Relaxed structures: Zr2CO

A uniaxial stress strained Zr2CO along [0001]. Positive strain is tensile. Indices refer to the conventional cell of the ordered crystal (R-3m). On the cubic axes of the simpler crystal in which C and O aren't told apart, [0001] is of the type <111>. The atoms and the rest of the lattice relaxed, so that the only stress is the imposed one.

Zr2CO (R-3m), relaxed in AM05 (VASP):
{"group": "R-3m", "cell": {"a": 3.255, "c": 16.131}, "sites": [["C", "3a", 0, 0, 0], ["O", "3b", 0, 0, 0.5], ["Zr", "6c", 0, 0, 0.2561]]}

Zr2CO (R-3m), relaxed in r2SCAN+SOC (our DFT code):
{"group": "R-3m", "cell": {"a": 3.281, "c": 16.29}, "sites": [["C", "3a", 0, 0, 0], ["O", "3b", 0, 0, 0.5], ["Zr", "6c", 0, 0, 0.2567]]}

Zr2CO (R-3m), relaxed in OFR2 (VASP):
{"group": "R-3m", "cell": {"a": 3.272, "c": 16.186}, "sites": [["C", "3a", 0, 0, 0], ["O", "3b", 0, 0, 0.5], ["Zr", "6c", 0, 0, 0.2562]]}

Zr2CO (R-3m), relaxed in HISS+SOC (our DFT code):
{"group": "R-3m", "cell": {"a": 3.26, "c": 16.202}, "sites": [["C", "3a", 0, 0, 0], ["O", "3b", 0, 0, 0.5], ["Zr", "6c", 0, 0, 0.2572]]}

Zr2CO (R-3m), relaxed in LDA (SIESTA):
{"group": "R-3m", "cell": {"a": 3.243, "c": 16.017}, "sites": [["C", "3a", 0, 0, 0], ["O", "3b", 0, 0, 0.5], ["Zr", "6c", 0, 0, 0.2556]]}

Zr2CO (R-3m), -1% uniaxial strain along [0001], relaxed in r2SCAN (our DFT code):
{"group": "R-3m", "cell": {"a": 3.29, "c": 16.127}, "sites": [["C", "3a", 0, 0, 0], ["O", "3b", 0, 0, 0.5], ["Zr", "6c", 0, 0, 0.2565]]}

Zr2CO (R-3m), -1% uniaxial strain along [0001], relaxed in PBEsol (our DFT code):
{"group": "R-3m", "cell": {"a": 3.266, "c": 15.953}, "sites": [["C", "3a", 0, 0, 0], ["O", "3b", 0, 0, 0.5], ["Zr", "6c", 0, 0, 0.2556]]}

Zr2CO (R-3m), -1% uniaxial strain along [0001], relaxed in AM05 (VASP):
{"group": "R-3m", "cell": {"a": 3.264, "c": 15.968}, "sites": [["C", "3a", 0, 0, 0], ["O", "3b", 0, 0, 0.5], ["Zr", "6c", 0, 0, 0.2558]]}

Zr2CO (R-3m), -1% uniaxial strain along [0001], relaxed in OFR2 (VASP):
{"group": "R-3m", "cell": {"a": 3.281, "c": 16.024}, "sites": [["C", "3a", 0, 0, 0], ["O", "3b", 0, 0, 0.5], ["Zr", "6c", 0, 0, 0.2559]]}

Zr2CO (R-3m), -1% uniaxial strain along [0001], relaxed in HSE06 (our DFT code):
{"group": "R-3m", "cell": {"a": 3.274, "c": 16.057}, "sites": [["C", "3a", 0, 0, 0], ["O", "3b", 0, 0, 0.5], ["Zr", "6c", 0, 0, 0.2566]]}

Zr2CO (R-3m), -1% uniaxial strain along [0001], relaxed in HISS+SOC (our DFT code):
{"group": "R-3m", "cell": {"a": 3.268, "c": 16.039}, "sites": [["C", "3a", 0, 0, 0], ["O", "3b", 0, 0, 0.5], ["Zr", "6c", 0, 0, 0.2569]]}

Zr2CO (R-3m), -0.5% uniaxial strain along [0001], relaxed in r2SCAN (our DFT code):
{"group": "R-3m", "cell": {"a": 3.285, "c": 16.208}, "sites": [["C", "3a", 0, 0, 0], ["O", "3b", 0, 0, 0.5], ["Zr", "6c", 0, 0, 0.2566]]}

Zr2CO (R-3m), -0.5% uniaxial strain along [0001], relaxed in PBEsol (our DFT code):
{"group": "R-3m", "cell": {"a": 3.261, "c": 16.034}, "sites": [["C", "3a", 0, 0, 0], ["O", "3b", 0, 0, 0.5], ["Zr", "6c", 0, 0, 0.2558]]}

Zr2CO (R-3m), -0.5% uniaxial strain along [0001], relaxed in AM05 (VASP):
{"group": "R-3m", "cell": {"a": 3.26, "c": 16.048}, "sites": [["C", "3a", 0, 0, 0], ["O", "3b", 0, 0, 0.5], ["Zr", "6c", 0, 0, 0.2559]]}

Zr2CO (R-3m), -0.5% uniaxial strain along [0001], relaxed in OFR2 (VASP):
{"group": "R-3m", "cell": {"a": 3.276, "c": 16.105}, "sites": [["C", "3a", 0, 0, 0], ["O", "3b", 0, 0, 0.5], ["Zr", "6c", 0, 0, 0.256]]}

Zr2CO (R-3m), -0.5% uniaxial strain along [0001], relaxed in HSE06 (our DFT code):
{"group": "R-3m", "cell": {"a": 3.27, "c": 16.138}, "sites": [["C", "3a", 0, 0, 0], ["O", "3b", 0, 0, 0.5], ["Zr", "6c", 0, 0, 0.2568]]}

Zr2CO (R-3m), -0.5% uniaxial strain along [0001], relaxed in HISS+SOC (our DFT code):
{"group": "R-3m", "cell": {"a": 3.264, "c": 16.12}, "sites": [["C", "3a", 0, 0, 0], ["O", "3b", 0, 0, 0.5], ["Zr", "6c", 0, 0, 0.2571]]}

Zr2CO (R-3m), +0.5% uniaxial strain along [0001], relaxed in r2SCAN (our DFT code):
{"group": "R-3m", "cell": {"a": 3.277, "c": 16.371}, "sites": [["C", "3a", 0, 0, 0], ["O", "3b", 0, 0, 0.5], ["Zr", "6c", 0, 0, 0.2569]]}

Zr2CO (R-3m), +0.5% uniaxial strain along [0001], relaxed in PBEsol (our DFT code):
{"group": "R-3m", "cell": {"a": 3.252, "c": 16.195}, "sites": [["C", "3a", 0, 0, 0], ["O", "3b", 0, 0, 0.5], ["Zr", "6c", 0, 0, 0.256]]}

Zr2CO (R-3m), +0.5% uniaxial strain along [0001], relaxed in AM05 (VASP):
{"group": "R-3m", "cell": {"a": 3.251, "c": 16.21}, "sites": [["C", "3a", 0, 0, 0], ["O", "3b", 0, 0, 0.5], ["Zr", "6c", 0, 0, 0.2562]]}

Zr2CO (R-3m), +0.5% uniaxial strain along [0001], relaxed in OFR2 (VASP):
{"group": "R-3m", "cell": {"a": 3.267, "c": 16.267}, "sites": [["C", "3a", 0, 0, 0], ["O", "3b", 0, 0, 0.5], ["Zr", "6c", 0, 0, 0.2563]]}

Zr2CO (R-3m), +0.5% uniaxial strain along [0001], relaxed in HSE06 (our DFT code):
{"group": "R-3m", "cell": {"a": 3.262, "c": 16.3}, "sites": [["C", "3a", 0, 0, 0], ["O", "3b", 0, 0, 0.5], ["Zr", "6c", 0, 0, 0.2571]]}

Zr2CO (R-3m), +0.5% uniaxial strain along [0001], relaxed in HISS+SOC (our DFT code):
{"group": "R-3m", "cell": {"a": 3.257, "c": 16.282}, "sites": [["C", "3a", 0, 0, 0], ["O", "3b", 0, 0, 0.5], ["Zr", "6c", 0, 0, 0.2574]]}

Zr2CO (R-3m), +1% uniaxial strain along [0001], relaxed in r2SCAN (our DFT code):
{"group": "R-3m", "cell": {"a": 3.272, "c": 16.453}, "sites": [["C", "3a", 0, 0, 0], ["O", "3b", 0, 0, 0.5], ["Zr", "6c", 0, 0, 0.257]]}

Zr2CO (R-3m), +1% uniaxial strain along [0001], relaxed in PBEsol (our DFT code):
{"group": "R-3m", "cell": {"a": 3.248, "c": 16.275}, "sites": [["C", "3a", 0, 0, 0], ["O", "3b", 0, 0, 0.5], ["Zr", "6c", 0, 0, 0.2562]]}

Zr2CO (R-3m), +1% uniaxial strain along [0001], relaxed in AM05 (VASP):
{"group": "R-3m", "cell": {"a": 3.246, "c": 16.29}, "sites": [["C", "3a", 0, 0, 0], ["O", "3b", 0, 0, 0.5], ["Zr", "6c", 0, 0, 0.2563]]}

Zr2CO (R-3m), +1% uniaxial strain along [0001], relaxed in r2SCAN+SOC (our DFT code):
{"group": "R-3m", "cell": {"a": 3.272, "c": 16.453}, "sites": [["C", "3a", 0, 0, 0], ["O", "3b", 0, 0, 0.5], ["Zr", "6c", 0, 0, 0.257]]}

Zr2CO (R-3m), +1% uniaxial strain along [0001], relaxed in OFR2 (VASP):
{"group": "R-3m", "cell": {"a": 3.263, "c": 16.348}, "sites": [["C", "3a", 0, 0, 0], ["O", "3b", 0, 0, 0.5], ["Zr", "6c", 0, 0, 0.2564]]}

Zr2CO (R-3m), +1% uniaxial strain along [0001], relaxed in HSE06 (our DFT code):
{"group": "R-3m", "cell": {"a": 3.259, "c": 16.381}, "sites": [["C", "3a", 0, 0, 0], ["O", "3b", 0, 0, 0.5], ["Zr", "6c", 0, 0, 0.2573]]}

Zr2CO (R-3m), +1% uniaxial strain along [0001], relaxed in HISS+SOC (our DFT code):
{"group": "R-3m", "cell": {"a": 3.253, "c": 16.363}, "sites": [["C", "3a", 0, 0, 0], ["O", "3b", 0, 0, 0.5], ["Zr", "6c", 0, 0, 0.2575]]}

Zr2CO (R-3m), +1% uniaxial strain along [0001], relaxed in LDA (SIESTA):
{"group": "R-3m", "cell": {"a": 3.234, "c": 16.176}, "sites": [["C", "3a", 0, 0, 0], ["O", "3b", 0, 0, 0.5], ["Zr", "6c", 0, 0, 0.2558]]}

Zr2CO (R-3m), +1% uniaxial strain along [0001], other dimensions held, relaxed in r2SCAN (our DFT code):
{"group": "R-3m", "cell": {"a": 3.281, "c": 16.453}, "sites": [["C", "3a", 0, 0, 0], ["O", "3b", 0, 0, 0.5], ["Zr", "6c", 0, 0, 0.2571]]}

Zr2CO (R-3m), +1% uniaxial strain along [0001], other dimensions held, relaxed in PBEsol (our DFT code):
{"group": "R-3m", "cell": {"a": 3.257, "c": 16.275}, "sites": [["C", "3a", 0, 0, 0], ["O", "3b", 0, 0, 0.5], ["Zr", "6c", 0, 0, 0.2562]]}

Zr2CO (R-3m), +1% uniaxial strain along [0001], other dimensions held, relaxed in AM05 (VASP):
{"group": "R-3m", "cell": {"a": 3.255, "c": 16.29}, "sites": [["C", "3a", 0, 0, 0], ["O", "3b", 0, 0, 0.5], ["Zr", "6c", 0, 0, 0.2564]]}

Zr2CO (R-3m), +1% uniaxial strain along [0001], other dimensions held, relaxed in OFR2 (VASP):
{"group": "R-3m", "cell": {"a": 3.272, "c": 16.348}, "sites": [["C", "3a", 0, 0, 0], ["O", "3b", 0, 0, 0.5], ["Zr", "6c", 0, 0, 0.2565]]}

Zr2CO (R-3m), +1% uniaxial strain along [0001], other dimensions held, relaxed in HSE06 (our DFT code):
{"group": "R-3m", "cell": {"a": 3.266, "c": 16.381}, "sites": [["C", "3a", 0, 0, 0], ["O", "3b", 0, 0, 0.5], ["Zr", "6c", 0, 0, 0.2573]]}

Zr2CO (R-3m), +1% uniaxial strain along [0001], other dimensions held, relaxed in HISS+SOC (our DFT code):
{"group": "R-3m", "cell": {"a": 3.26, "c": 16.363}, "sites": [["C", "3a", 0, 0, 0], ["O", "3b", 0, 0, 0.5], ["Zr", "6c", 0, 0, 0.2576]]}
